Relaxed point defects in LaYO3 (Pnma)

Each is one defect in a periodic cell, named by the atoms that it adds and removes. Nearby atoms may have rearranged, and its site needn't be the most stable one. Unless it was free, the lattice is the bulk crystal's, which may come from another functional.

La in place of one O atom (La17O47Y16, charge +1), loosely relaxed in r2SCAN:
80
Lattice="0 0 11.769 -6.0892 -8.5261 5.8845 6.0892 -8.5261 5.8845" pbc="T T T"
Y 0.019 -0.039 2.943
Y -0.065 -4.344 3.019
O 0.383 -2.207 3.77
O 1.871 -4.885 4.095
O -1.573 -4.914 4.573
La 1.078 -6.381 5.938
La -0.301 -2.223 6.009
La -1.612 -6.416 6.42
O 3.228 -6.393 6.64
O 1.306 -9.001 7.049
O 1.296 -3.775 7.035
O -4.897 -9.419 7.13
O -1.839 -9.005 7.529
O -1.83 -3.75 7.538
O 4.352 -9.194 7.602
O -0.253 -6.389 8.32
La -3.359 -10.645 8.741
La 2.738 -10.536 8.667
Y -0.035 -12.726 8.798
Y -0.007 -4.25 8.847
Y -0.031 -0.056 8.811
Y -0.002 -8.527 8.852
La 3.442 -6.394 9.005
La -2.826 -6.402 9.278
O 0.366 -10.634 9.637
O 0.389 -2.138 9.64
O 1.903 -7.981 9.921
O 1.927 -4.779 9.893
O -4.268 -7.991 10.037
O 1.644 -13.427 10.051
O -1.271 -13.422 10.473
O 4.881 -7.929 10.587
O -1.221 -7.953 10.68
O -1.213 -4.818 10.684
O 3.44 -10.569 10.929
O -2.671 -10.613 10.971
La 0.105 -14.912 11.646
Y 2.768 -12.491 11.648
Y -2.916 -12.683 11.71
La 0.307 -6.385 11.737
Y 3.041 -8.507 11.758
Y 3.047 -4.28 11.759
La -0.332 -10.456 11.925
Y -3.088 -8.553 11.856
La -0.346 -2.349 11.924
O -3.464 -6.393 12.461
O 2.741 -6.394 12.473
O 1.14 -8.934 12.927
O 1.113 -3.904 12.893
O 1.194 -11.929 13.011
O -4.879 -9.246 12.964
O -1.735 -12.149 13.488
O 4.226 -9.188 13.534
O -1.842 -9.195 13.56
O -1.864 -3.624 13.576
O -0.451 -6.4 13.931
O -0.275 -14.928 14.021
La -3.339 -10.798 14.549
La 2.714 -10.638 14.615
Y 0.024 -12.758 14.723
Y -0.073 -8.449 14.796
La -2.92 -6.389 14.836
La 3.381 -6.404 14.763
O 0.377 -10.595 15.544
O 1.813 -13.356 15.928
O 1.87 -7.924 15.864
O -4.482 -7.828 15.963
O -1.624 -7.91 16.313
O 4.811 -7.878 16.361
O -1.214 -13.416 16.468
O -2.643 -10.752 16.806
O 3.419 -10.701 16.848
La 0.233 -14.931 17.534
Y -3.354 -8.833 17.514
Y 3.171 -8.629 17.601
Y 2.988 -12.76 17.732
La -0.309 -10.539 17.783
O 1.208 -12.044 18.843
O -1.861 -12.09 19.407
O -0.361 -14.913 19.769

La in place of one O atom (La17O47Y16, charge +3), loosely relaxed in r2SCAN:
80
Lattice="0 0 11.769 -6.0892 -8.5261 5.8845 6.0892 -8.5261 5.8845" pbc="T T T"
Y 0.003 -0.005 2.918
Y -0.042 -4.29 2.991
O 0.407 -2.169 3.74
O 1.888 -4.866 4.09
O -1.284 -4.884 4.83
La 0.893 -6.388 5.669
La -0.264 -2.224 5.965
La -1.839 -6.396 6.525
O 2.983 -6.394 6.566
O 1.234 -8.999 7.009
O 1.232 -3.795 7.002
O -4.91 -9.384 7.077
O 4.319 -9.184 7.607
O -1.955 -8.811 7.609
O -1.955 -3.977 7.612
O -0.22 -6.393 8.093
La 2.716 -10.529 8.648
La -3.353 -10.621 8.748
Y -0.008 -12.732 8.802
Y -0.007 -0.058 8.802
Y -0.005 -8.503 8.861
Y -0.006 -4.284 8.861
La 3.358 -6.397 8.953
La -2.812 -6.394 9.394
O 0.363 -10.624 9.623
O 0.364 -2.165 9.624
O 1.788 -13.434 10
O 1.852 -7.945 9.961
O 1.862 -4.836 9.95
O -4.326 -7.947 10.085
O -1.226 -13.405 10.512
O 4.847 -7.898 10.544
O -1.221 -7.932 10.686
O -1.219 -4.857 10.686
O 3.438 -10.563 10.907
O -2.682 -10.611 10.986
La 0.136 -14.923 11.639
Y 2.785 -12.432 11.63
Y -2.918 -12.699 11.72
Y 3.062 -8.501 11.765
La 0.342 -6.393 11.775
Y 3.062 -4.288 11.765
La -0.337 -10.45 11.9
Y -3.108 -8.561 11.864
La -0.342 -2.334 11.901
O -3.443 -6.394 12.483
O 2.773 -6.393 12.517
O 1.136 -8.925 12.909
O 1.128 -3.872 12.9
O 1.175 -11.935 12.959
O -4.874 -9.286 12.964
O -1.772 -12.133 13.495
O 4.266 -9.267 13.516
O -1.891 -9.112 13.637
O -1.892 -3.674 13.635
O -0.357 -14.922 13.933
O -0.428 -6.394 14.017
La -3.375 -10.786 14.531
La 2.735 -10.694 14.629
Y 0.004 -12.785 14.687
Y -0.041 -8.498 14.764
La -2.824 -6.398 14.751
La 3.425 -6.394 14.777
O 0.407 -10.62 15.51
O -4.305 -7.878 15.891
O 1.885 -7.917 15.863
O 1.765 -13.368 15.967
O -1.242 -13.419 16.428
O 4.861 -7.913 16.397
O -1.287 -7.902 16.598
O -2.647 -10.754 16.789
O 3.405 -10.705 16.869
La 0.203 -14.922 17.513
Y -3.305 -8.887 17.515
Y 3.167 -8.615 17.605
Y 2.981 -12.754 17.747
La -0.262 -10.567 17.736
O 1.214 -12.033 18.848
O -1.826 -12.047 19.402
O -0.351 -14.92 19.791

La in place of one O atom (La17O47Y16, charge +5), relaxed in r2SCAN:
80
Lattice="0 0 11.769 -6.0892 -8.5261 5.8845 6.0892 -8.5261 5.8845" pbc="T T T"
Y -0.055 -4.265 3.001
O 0.467 -2.153 3.667
O 1.821 -4.909 4.109
O -1.351 -4.96 4.909
La 0.777 -6.399 5.614
La -0.172 -2.078 5.889
La -2.104 -6.421 6.63
O 2.888 -6.39 6.573
O -4.854 -9.338 7.03
O 1.177 -9.025 6.981
O 1.163 -3.739 6.974
O 4.327 -9.067 7.597
O -2.092 -8.635 7.651
O -2.135 -4.211 7.694
O -0.35 -6.395 7.953
La 2.712 -10.417 8.617
Y -0.031 -12.704 8.81
La -3.301 -10.522 8.79
Y -6.037 -8.506 8.774
Y -0.003 -8.478 8.843
Y -0.007 -4.304 8.833
Y -0.03 -0.079 8.816
La 3.411 -6.399 8.928
O 0.344 -10.598 9.632
La -2.733 -6.368 9.642
O 0.363 -2.183 9.636
O 1.906 -4.825 9.848
O 1.915 -7.979 9.858
O 1.735 -13.487 10.149
O -4.274 -7.999 10.105
O -1.311 -13.42 10.457
O 4.908 -7.914 10.553
O -1.188 -7.918 10.703
O -1.187 -4.847 10.711
O 3.525 -10.494 10.828
O -2.688 -10.619 11.042
La 0.082 -14.909 11.512
Y 2.867 -12.306 11.556
Y -2.975 -12.731 11.708
Y 3.076 -4.306 11.743
Y 3.073 -8.491 11.755
La -0.323 -10.483 11.911
Y -3.066 -8.576 11.921
La 0.358 -6.387 11.884
La -0.326 -2.319 11.913
O -3.36 -6.386 12.447
O 2.795 -6.397 12.485
O 1.227 -11.982 12.923
O 1.084 -8.846 12.86
O 1.074 -3.968 12.851
O -4.858 -9.214 12.998
O -1.767 -12.25 13.478
O 4.282 -9.343 13.488
O -1.901 -9.158 13.696
O -1.906 -3.63 13.71
O -0.044 -14.919 13.85
O -0.469 -6.396 14.097
La -3.379 -10.891 14.477
Y 0.039 -12.804 14.672
La 2.771 -10.783 14.678
Y -0.054 -8.528 14.765
La -2.845 -6.39 14.794
La 3.389 -6.396 14.771
O 0.46 -10.636 15.455
O 1.825 -7.888 15.878
O 1.797 -13.306 16.011
O -4.354 -7.812 16.036
O 4.784 -7.879 16.347
O -1.205 -13.452 16.421
O -2.559 -10.843 16.685
O -1.351 -7.857 16.668
O 3.41 -10.691 16.923
Y -3.235 -9.035 17.412
La 0.224 -14.931 17.546
Y 3.124 -8.581 17.595
La -0.184 -10.665 17.684
Y 3.009 -12.721 17.821
O 1.232 -12.06 18.894
O -1.811 -11.976 19.361
O -0.329 -14.917 19.826

La in place of one O atom (La17O47Y16, charge -1), loosely relaxed in r2SCAN:
80
Lattice="0 0 11.769 -6.0892 -8.5261 5.8845 6.0892 -8.5261 5.8845" pbc="T T T"
Y -0.044 -4.269 2.986
O 0.35 -2.175 3.766
O 1.944 -4.824 4.013
O -1.195 -4.876 4.815
La 0.86 -6.393 5.712
La -0.373 -2.241 6.013
O 3.212 -6.387 6.393
La -1.733 -6.402 6.753
O 1.255 -9.059 6.986
O 1.251 -3.709 6.987
O -4.999 -9.225 7.064
O -1.941 -8.97 7.611
O -1.953 -3.834 7.622
O 4.201 -9.091 7.68
O 0.76 -6.393 8.044
La -3.379 -10.593 8.692
La 2.66 -10.63 8.723
Y -0.016 -8.382 8.774
La 3.086 -6.403 8.847
Y -0.01 -4.402 8.768
Y 0.006 -0.057 8.779
Y 5.977 -8.61 8.899
La -3.067 -6.384 9.182
O 0.311 -10.568 9.529
O 0.307 -2.212 9.517
O 2.051 -13 9.579
O -4.364 -7.991 10.078
O 1.823 -7.983 10.064
O 1.809 -4.828 10.075
O -1.102 -13.247 10.617
O 4.897 -8.021 10.732
O -1.203 -7.917 10.664
O -1.193 -4.827 10.676
O -2.663 -10.58 10.94
O 3.362 -10.621 10.996
Y 2.752 -12.664 11.633
Y -2.984 -12.626 11.699
La 0.275 -6.376 11.702
La -0.313 -10.522 11.813
Y -3.079 -8.516 11.843
Y 3.037 -8.523 11.81
Y 3.043 -4.27 11.801
La -0.318 -2.297 11.805
La -0.176 -14.9 11.938
O -3.484 -6.389 12.541
O 2.709 -6.399 12.591
O -4.939 -9.23 12.85
O 1.074 -12.142 12.94
O 1.199 -9.128 12.971
O 1.18 -3.707 12.954
O -1.784 -9.198 13.511
O -1.795 -3.583 13.521
O -1.882 -12.211 13.555
O 4.232 -9.224 13.581
O -0.407 -6.395 13.972
O -0.406 -14.924 14.196
La -3.424 -10.663 14.596
La 2.71 -10.733 14.575
Y -0.034 -8.519 14.749
Y -0.123 -12.708 14.796
La 3.408 -6.385 14.795
La -2.77 -6.399 14.911
O 0.346 -10.617 15.534
O -4.035 -8.321 15.463
O 1.945 -7.953 15.788
O 1.719 -13.315 15.969
O 4.995 -8.042 16.508
O -1.223 -13.362 16.59
O -1.188 -7.937 16.586
O 3.422 -10.726 16.825
O -2.718 -10.708 16.865
La 0.206 -14.936 17.544
Y -3.348 -8.663 17.519
Y 3.118 -8.678 17.583
Y 2.996 -12.787 17.738
La -0.371 -10.511 17.782
O 1.147 -12.053 18.739
O -1.862 -12.097 19.462
O -0.356 -14.917 19.862
Y 0.009 -12.725 20.538

La in place of one O atom (La17O47Y16, charge -3, atomic moments summing to 1.1 μB), loosely relaxed in r2SCAN:
80
Lattice="0 0 11.769 -6.0892 -8.5261 5.8845 6.0892 -8.5261 5.8845" pbc="T T T"
Y -0.027 -0.058 3.048
O 2.056 -4.517 3.831
O 0.302 -2.115 3.784
O -1.092 -4.699 4.846
La 0.945 -5.889 5.534
La -0.401 -2.346 6.04
O 3.271 -6.324 6.549
La -1.415 -6.528 6.575
O -5.115 -8.993 6.958
O 1.342 -3.759 7.025
O 1.309 -9.546 7.185
O -1.814 -9.166 7.531
O -1.93 -3.955 7.67
O 4.133 -8.784 7.791
La -3.35 -10.783 8.695
Y -0.053 -0.083 8.729
Y -0.019 -8.581 8.832
Y -0.002 -4.423 8.815
Y 0.161 -12.857 8.902
La 2.775 -10.549 8.855
La 3.348 -6.528 8.904
La -3.17 -6.193 8.99
O -0.862 -6.504 9.087
O 2.358 -12.927 9.3
O 0.29 -2.239 9.413
O 0.347 -10.745 9.619
O 1.886 -8.099 9.947
O -4.283 -7.921 10.005
O 1.803 -5.03 9.982
O -1.265 -13.544 10.463
O 4.834 -7.85 10.66
O -2.633 -10.607 10.907
O -1.052 -4.497 10.906
O -0.925 -8.374 10.968
O 3.342 -10.64 11.125
Y 2.733 -12.814 11.561
La 0.152 -6.423 11.559
Y -2.839 -12.631 11.711
Y -3.056 -8.552 11.748
Y 2.945 -4.31 11.741
La -0.39 -2.162 11.688
Y 3.036 -8.498 11.829
La -0.133 -15.114 11.912
La -0.248 -10.484 11.901
O -3.347 -6.389 12.388
O 2.616 -6.392 12.548
O -4.9 -9.251 12.825
O 1.23 -3.507 12.938
O 1.253 -12.06 13.076
O 1.267 -9.108 13.066
O -1.714 -3.292 13.449
O -1.724 -12.007 13.466
O 4.272 -9.298 13.487
O -1.881 -9.043 13.607
O -0.424 -6.312 13.942
O -0.221 -14.836 14.235
La -3.424 -10.598 14.541
La 2.727 -10.777 14.571
Y -0.087 -4.174 14.624
Y -0.085 -12.633 14.76
Y 0.006 -8.459 14.808
La -2.79 -6.566 14.809
La 3.43 -6.275 14.758
O -4.176 -8.356 15.543
O 0.326 -10.545 15.567
O 1.82 -13.078 15.905
O 1.88 -7.754 15.869
O -1.442 -7.944 16.375
O -1.244 -13.285 16.539
O 4.878 -8.196 16.488
O -2.788 -10.757 16.839
O 3.311 -10.63 16.885
Y -3.295 -8.705 17.523
La 0.277 -14.785 17.559
Y 2.895 -8.594 17.684
Y 3.028 -12.706 17.791
La -0.393 -10.77 17.816
O 0.925 -12.541 18.572
O -1.867 -12.296 19.45
O -0.326 -15.003 19.814

La in place of one O atom (La17O47Y16, charge +2, atomic moments summing to 0.7 μB), relaxed in r2SCAN:
80
Lattice="0 0 11.769 -6.0892 -8.5261 5.8845 6.0892 -8.5261 5.8845" pbc="T T T"
Y -0.048 -4.295 2.993
O 0.402 -2.181 3.74
O 1.897 -4.857 4.066
O -1.347 -4.906 4.747
La 0.902 -6.326 5.751
La -0.286 -2.212 5.974
La -1.786 -6.477 6.518
O 3.014 -6.382 6.581
O 1.24 -8.982 7.009
O 1.223 -3.826 6.966
O -4.91 -9.425 7.094
O 4.317 -9.162 7.611
O -1.891 -8.954 7.557
O -1.891 -3.821 7.596
O -0.27 -6.382 8.257
La 2.718 -10.51 8.674
Y -0.015 -12.729 8.798
La -3.329 -10.615 8.755
Y -6.07 -8.544 8.806
Y -0.012 -0.052 8.81
Y -0.003 -8.507 8.857
La 3.397 -6.399 8.946
Y -0.011 -4.264 8.85
La -2.807 -6.388 9.399
O 0.352 -10.624 9.628
O 0.387 -2.144 9.644
O 1.903 -7.991 9.913
O 1.931 -4.771 9.868
O 1.753 -13.407 10.003
O -4.288 -7.982 10.071
O -1.231 -13.413 10.503
O 4.885 -7.93 10.572
O -1.219 -7.942 10.699
O -1.219 -4.815 10.701
O 3.451 -10.563 10.92
O -2.668 -10.61 10.992
La 0.161 -14.912 11.632
Y 2.805 -12.466 11.647
Y -2.911 -12.694 11.702
Y 3.057 -4.291 11.748
Y 3.058 -8.499 11.756
La 0.315 -6.376 11.785
La -0.324 -10.458 11.91
Y -3.096 -8.561 11.885
La -0.364 -2.346 11.905
O -3.441 -6.391 12.489
O 2.753 -6.395 12.484
O 1.083 -3.941 12.841
O 1.14 -8.921 12.909
O 1.189 -11.943 12.976
O -4.873 -9.283 12.975
O -1.761 -12.172 13.491
O 4.247 -9.21 13.532
O -1.862 -9.175 13.609
O -1.897 -3.65 13.633
O -0.328 -14.927 13.95
O -0.443 -6.399 13.984
La -3.357 -10.826 14.538
La 2.742 -10.676 14.62
Y 0.02 -12.778 14.705
Y -0.053 -8.492 14.775
La -2.831 -6.377 14.814
La 3.406 -6.397 14.765
O 0.402 -10.614 15.519
O 1.859 -7.882 15.878
O -4.378 -7.836 15.916
O 1.779 -13.363 15.972
O -1.222 -13.434 16.445
O 4.842 -7.892 16.392
O -1.428 -7.912 16.471
O -2.619 -10.772 16.776
O 3.401 -10.693 16.871
La 0.214 -14.933 17.528
Y -3.353 -8.899 17.488
Y 3.149 -8.602 17.603
Y 2.969 -12.744 17.763
La -0.294 -10.546 17.759
O 1.201 -12.023 18.849
O -1.852 -12.084 19.406
O -0.359 -14.914 19.786

La in place of one O atom (La17O47Y16, charge +4, atomic moments summing to 0.5 μB), relaxed in r2SCAN:
80
Lattice="0 0 11.769 -6.0892 -8.5261 5.8845 6.0892 -8.5261 5.8845" pbc="T T T"
Y -0.048 -4.277 2.992
O 0.424 -2.162 3.72
O 1.856 -4.893 4.107
O -1.316 -4.913 4.851
La 0.854 -6.39 5.649
La -0.232 -2.181 5.946
La -1.927 -6.4 6.558
O 2.93 -6.393 6.565
O 1.215 -9.006 7.002
O 1.21 -3.784 6.995
O -4.889 -9.335 7.056
O 4.326 -9.154 7.596
O -2.003 -8.744 7.613
O -2.007 -4.047 7.62
O -0.293 -6.393 8.06
La 2.715 -10.485 8.626
Y -0.016 -12.724 8.809
La -3.339 -10.577 8.756
Y -6.075 -8.519 8.797
Y -0.014 -0.064 8.809
Y -0.004 -8.503 8.86
La 3.381 -6.395 8.947
Y -0.006 -4.284 8.857
La -2.76 -6.391 9.515
O 0.366 -10.619 9.636
O 0.368 -2.167 9.635
O 1.864 -7.945 9.933
O 1.874 -4.832 9.92
O 1.763 -13.471 10.064
O -4.302 -7.97 10.086
O -1.255 -13.424 10.495
O 4.86 -7.893 10.545
O -1.213 -7.925 10.695
O -1.211 -4.863 10.694
O 3.471 -10.527 10.869
O -2.679 -10.617 10.998
La 0.135 -14.921 11.591
Y 2.821 -12.365 11.581
Y -2.933 -12.712 11.712
Y 3.065 -8.494 11.762
La 0.349 -6.393 11.811
Y 3.066 -4.294 11.762
La -0.33 -10.473 11.914
Y -3.098 -8.58 11.885
La -0.334 -2.315 11.913
O -3.406 -6.393 12.448
O 2.768 -6.393 12.513
O 1.197 -11.982 12.941
O 1.127 -8.919 12.904
O 1.118 -3.882 12.894
O -4.868 -9.27 12.98
O -1.766 -12.166 13.482
O 4.276 -9.292 13.505
O -1.9 -9.127 13.661
O -1.901 -3.663 13.661
O -0.288 -14.921 13.908
O -0.439 -6.395 14.043
La -3.377 -10.832 14.507
La 2.747 -10.732 14.635
Y 0.014 -12.797 14.684
Y -0.049 -8.513 14.764
La -2.829 -6.395 14.753
La 3.416 -6.397 14.779
O 0.424 -10.628 15.493
O 1.854 -7.896 15.88
O 1.786 -13.346 15.971
O -4.328 -7.839 15.953
O -1.228 -13.428 16.431
O 4.835 -7.893 16.381
O -1.318 -7.878 16.619
O -2.614 -10.793 16.747
O 3.41 -10.698 16.881
La 0.214 -14.923 17.522
Y -3.27 -8.957 17.461
Y 3.154 -8.602 17.598
La -0.23 -10.605 17.72
Y 2.99 -12.733 17.769
O 1.222 -12.044 18.867
O -1.816 -12.017 19.391
O -0.34 -14.92 19.798

La in place of one O atom (La17O47Y16, charge -2, atomic moments summing to 0.5 μB), loosely relaxed in r2SCAN:
80
Lattice="0 0 11.769 -6.0892 -8.5261 5.8845 6.0892 -8.5261 5.8845" pbc="T T T"
Y -0.046 -0.072 3.06
O 2.127 -4.525 3.825
O 0.319 -2.129 3.772
O -1.1 -4.722 4.833
La 0.976 -5.872 5.515
La -0.357 -2.318 6.04
O 3.309 -6.326 6.514
La -1.376 -6.554 6.568
O -5.147 -8.963 6.943
O 1.365 -3.755 7.023
O 1.297 -9.572 7.189
O -1.823 -9.129 7.53
O -1.907 -3.932 7.654
O 4.13 -8.822 7.774
La -3.354 -10.75 8.698
Y -0.053 -0.077 8.734
Y -0.011 -8.582 8.829
Y 0.02 -4.406 8.814
La 2.747 -10.58 8.857
La 3.329 -6.536 8.901
La -3.128 -6.242 9.007
O -0.82 -6.484 9.073
O 0.302 -2.223 9.438
O 2.161 -13.008 9.512
O 0.335 -10.723 9.617
O 1.892 -8.109 9.948
O -4.295 -7.936 10.005
O 1.81 -5.036 9.99
O -1.058 -13.476 10.58
O 4.835 -7.85 10.665
O -2.639 -10.601 10.907
O -1.044 -4.485 10.898
O -0.943 -8.351 10.954
O 3.383 -10.64 11.111
Y 2.823 -12.779 11.63
La 0.159 -6.416 11.55
Y -2.801 -12.629 11.714
Y 2.946 -4.303 11.743
La -0.409 -2.166 11.695
Y -3.061 -8.542 11.759
Y 3.039 -8.504 11.828
La -0.177 -15.192 11.944
La -0.266 -10.471 11.893
O -3.367 -6.384 12.409
O 2.632 -6.394 12.572
O -4.907 -9.24 12.831
O 1.219 -3.496 12.933
O 1.217 -12.124 12.978
O 1.274 -9.132 13.06
O -1.732 -11.986 13.483
O 4.264 -9.294 13.501
O -1.792 -3.398 13.508
O -1.88 -9.035 13.599
O -0.408 -6.317 13.947
O -0.269 -14.861 14.228
La -3.409 -10.581 14.549
La 2.714 -10.767 14.575
Y -0.068 -4.187 14.619
Y -0.082 -12.655 14.736
Y 0.001 -8.451 14.792
La -2.782 -6.524 14.82
La 3.424 -6.316 14.763
O 0.337 -10.558 15.533
O -4.188 -8.295 15.54
O 1.837 -13.093 15.849
O 1.886 -7.772 15.849
O -1.451 -7.969 16.364
O -1.235 -13.27 16.538
O 4.849 -8.202 16.481
O -2.796 -10.742 16.85
O 3.304 -10.632 16.878
Y -3.311 -8.682 17.516
La 0.266 -14.791 17.558
Y 3.019 -12.717 17.743
Y 2.86 -8.604 17.693
La -0.405 -10.742 17.768
O 0.94 -12.521 18.556
O -1.863 -12.255 19.437
O -0.356 -14.985 19.823
Y 0.078 -12.799 20.59

La in place of one O atom (La17O47Y16, charge -4, atomic moments summing to 0.6 μB), relaxed in r2SCAN:
80
Lattice="0 0 11.769 -6.0892 -8.5261 5.8845 6.0892 -8.5261 5.8845" pbc="T T T"
Y -0.016 -0.051 3.039
O 2.016 -4.528 3.827
O 0.291 -2.114 3.796
O -1.114 -4.684 4.847
La 0.888 -5.92 5.517
La -0.426 -2.341 6.054
La -1.464 -6.495 6.61
O 3.214 -6.324 6.556
O -5.088 -9.028 6.971
O 1.326 -3.761 7.007
O 1.323 -9.528 7.171
O -1.815 -9.166 7.532
O -1.934 -3.944 7.689
O 4.138 -8.754 7.801
La -3.353 -10.771 8.681
Y -0.027 -0.062 8.736
Y -0.016 -8.574 8.823
Y -0.009 -4.429 8.807
La 2.786 -10.526 8.86
La 3.367 -6.51 8.903
Y 0.213 -12.906 8.96
La -3.164 -6.175 9.037
O -0.851 -6.507 9.127
O 2.458 -12.869 9.184
O 0.275 -2.246 9.384
O 0.349 -10.737 9.565
O 1.887 -8.074 9.948
O -4.257 -7.955 9.996
O 1.818 -4.99 9.961
O -1.334 -13.584 10.428
O 4.839 -7.865 10.661
O -2.626 -10.624 10.9
O -1.07 -4.502 10.908
O -0.92 -8.39 10.966
O 3.317 -10.629 11.141
Y 2.689 -12.821 11.545
La 0.144 -6.428 11.55
Y -2.869 -12.646 11.695
Y 2.943 -4.303 11.744
La -0.371 -2.155 11.676
Y -3.045 -8.573 11.756
Y 3.034 -8.489 11.834
La -0.155 -15.076 11.918
La -0.207 -10.525 11.871
O -3.352 -6.401 12.381
O 2.592 -6.385 12.527
O -4.908 -9.257 12.804
O 1.23 -3.513 12.942
O 1.291 -12.027 13.144
O 1.268 -9.105 13.063
O -1.706 -12.065 13.44
O -1.667 -3.223 13.42
O 4.274 -9.272 13.503
O -1.862 -9.103 13.596
O -0.446 -6.307 13.924
O -0.201 -14.828 14.28
La 2.744 -10.765 14.585
La -3.417 -10.636 14.557
Y -0.106 -4.175 14.623
La 3.42 -6.27 14.741
Y -0.072 -12.622 14.781
Y -0.012 -8.465 14.789
La -2.821 -6.572 14.812
O -4.107 -8.48 15.484
O 0.31 -10.535 15.596
O 1.878 -7.771 15.864
O 1.819 -13.062 15.951
O -1.416 -7.896 16.38
O -1.256 -13.284 16.539
O 4.907 -8.206 16.499
O -2.782 -10.745 16.864
O 3.314 -10.627 16.897
Y -3.292 -8.664 17.52
La 0.278 -14.78 17.552
Y 2.916 -8.583 17.682
Y 3.028 -12.698 17.845
La -0.394 -10.785 17.859
O 0.913 -12.552 18.584
O -1.889 -12.304 19.46
O -0.356 -15.013 19.768

Y in place of one O atom (La16O47Y17, charge +1), loosely relaxed in r2SCAN:
80
Lattice="0 0 11.769 -6.0892 -8.5261 5.8845 6.0892 -8.5261 5.8845" pbc="T T T"
Y -0.093 -4.301 2.997
Y 0.008 -0.046 2.967
O 0.332 -2.184 3.781
O 2.004 -4.561 3.949
O -1.291 -5.168 4.825
La 0.922 -5.83 5.822
Y 3.025 -8.495 5.875
La -0.298 -2.019 6.031
Y -1.59 -7.058 6.251
O 3.091 -6.322 6.676
O 1.185 -9.08 7.037
O 1.32 -3.641 7.046
O -4.993 -9.46 7.147
O -1.858 -9.068 7.432
O -1.766 -3.57 7.618
O 4.201 -9.036 7.713
O -0.414 -6.341 8.005
La 2.681 -10.517 8.744
Y 0.006 -12.733 8.8
La -3.382 -10.765 8.798
Y -0.027 -8.495 8.835
Y 0.026 -4.225 8.846
La 3.413 -6.494 8.95
La -2.807 -6.311 9.169
O 0.291 -10.608 9.578
O 0.456 -2.111 9.701
O 1.902 -8.098 9.902
O 1.837 -13.302 9.966
O -4.257 -7.926 10.007
O 1.797 -5.023 9.961
O -1.128 -13.368 10.574
O -1.241 -7.768 10.564
O 4.96 -8.052 10.712
O -1.232 -4.716 10.655
O -2.596 -10.557 10.969
O 3.435 -10.635 10.978
La 0.205 -14.894 11.68
Y -2.821 -12.656 11.73
Y 3.004 -12.656 11.736
La 0.26 -6.278 11.744
Y 3.016 -4.36 11.727
Y -3.009 -8.484 11.774
Y 3.028 -8.523 11.794
La -0.234 -10.579 11.927
La -0.463 -2.328 11.903
O -3.433 -6.356 12.517
O 2.675 -6.446 12.539
O 1.01 -3.953 12.809
O 1.253 -12.16 12.978
O -4.818 -9.105 12.999
O 1.254 -9.128 13.019
O -1.727 -9.159 13.437
O -1.699 -12.078 13.524
O 4.247 -9.148 13.564
O -1.914 -3.619 13.631
O -0.246 -14.938 14.003
O -0.467 -6.389 13.963
La -3.268 -10.657 14.468
La 2.739 -10.682 14.607
Y 0.008 -12.783 14.75
Y 0.001 -8.453 14.766
Y 6.036 -8.545 14.752
La -2.877 -6.405 14.843
La 3.398 -6.305 14.781
O 0.401 -10.612 15.513
O 1.825 -13.322 15.919
O -4.472 -7.794 15.978
O 1.761 -7.635 15.972
O -1.64 -8.248 16.242
O 4.798 -7.857 16.445
O -1.25 -13.525 16.454
O -2.662 -10.896 16.755
O 3.35 -10.619 16.904
Y -3.517 -9.046 17.455
La 0.268 -14.958 17.575
Y 2.949 -12.739 17.741
La -0.344 -10.595 17.738
O 1.12 -12.126 18.772
O -1.928 -12.249 19.449
O -0.351 -14.911 19.825

Y in place of one O atom (La16O47Y17, charge +3), loosely relaxed in r2SCAN:
80
Lattice="0 0 11.769 -6.0892 -8.5261 5.8845 6.0892 -8.5261 5.8845" pbc="T T T"
Y -0.042 -4.299 3.005
O 0.414 -2.17 3.739
O 1.888 -4.878 4.108
O -1.291 -4.93 4.886
La 0.953 -6.391 5.701
La -0.264 -2.238 5.961
Y -1.698 -6.386 6.498
O 3.021 -6.396 6.573
O 1.235 -8.985 6.999
O 1.23 -3.814 6.99
O -4.919 -9.333 7.07
O 4.312 -9.206 7.617
O -1.986 -8.679 7.632
O -1.985 -4.11 7.628
O -0.193 -6.395 8.039
La 2.705 -10.561 8.663
Y -0.032 -12.72 8.782
La -3.346 -10.552 8.754
Y 6.072 -8.538 8.81
Y -0.029 -0.071 8.781
Y -0.006 -8.484 8.855
Y -0.008 -4.304 8.854
La 3.362 -6.393 8.975
La -2.825 -6.398 9.313
O 0.336 -10.609 9.602
O 0.336 -2.182 9.601
O 1.773 -13.382 9.942
O 1.853 -7.939 9.967
O 1.864 -4.834 9.955
O -4.315 -7.953 10.064
O -1.223 -13.409 10.511
O 4.836 -7.894 10.552
O -1.223 -7.916 10.675
O -1.222 -4.882 10.67
O 3.438 -10.593 10.917
O -2.672 -10.595 10.987
La 0.157 -14.924 11.623
Y 2.782 -12.494 11.635
Y -2.906 -12.678 11.721
Y 3.055 -8.518 11.773
La 0.336 -6.395 11.785
La -0.328 -10.451 11.897
Y -3.099 -8.532 11.869
La -0.328 -2.331 11.898
O -3.47 -6.394 12.519
O 2.771 -6.392 12.516
O -4.885 -9.287 12.94
O 1.121 -8.919 12.916
O 1.117 -3.872 12.908
O 1.168 -11.976 12.955
O -1.781 -12.113 13.504
O 4.252 -9.321 13.509
O -1.891 -9.099 13.649
O -1.89 -3.689 13.644
O -0.31 -14.922 13.928
O -0.42 -6.395 14.031
La -3.386 -10.758 14.55
La 2.74 -10.758 14.634
Y -0.016 -12.777 14.693
Y -0.044 -8.49 14.779
La -2.835 -6.396 14.801
La 3.416 -6.4 14.779
O 0.414 -10.62 15.51
O -4.317 -7.931 15.83
O 1.777 -13.365 15.944
O 1.885 -7.914 15.882
O -1.251 -13.418 16.437
O 4.868 -7.915 16.398
O -1.289 -7.849 16.659
O -2.648 -10.719 16.802
O 3.417 -10.723 16.869
La 0.207 -14.92 17.514
Y -3.3 -8.817 17.524
Y 3.18 -8.64 17.606
Y -3.034 -12.794 17.658
Y 2.993 -12.785 17.749
La -0.261 -10.557 17.732
O 1.204 -12.037 18.823
O -1.838 -11.988 19.394
O -0.384 -14.921 19.777
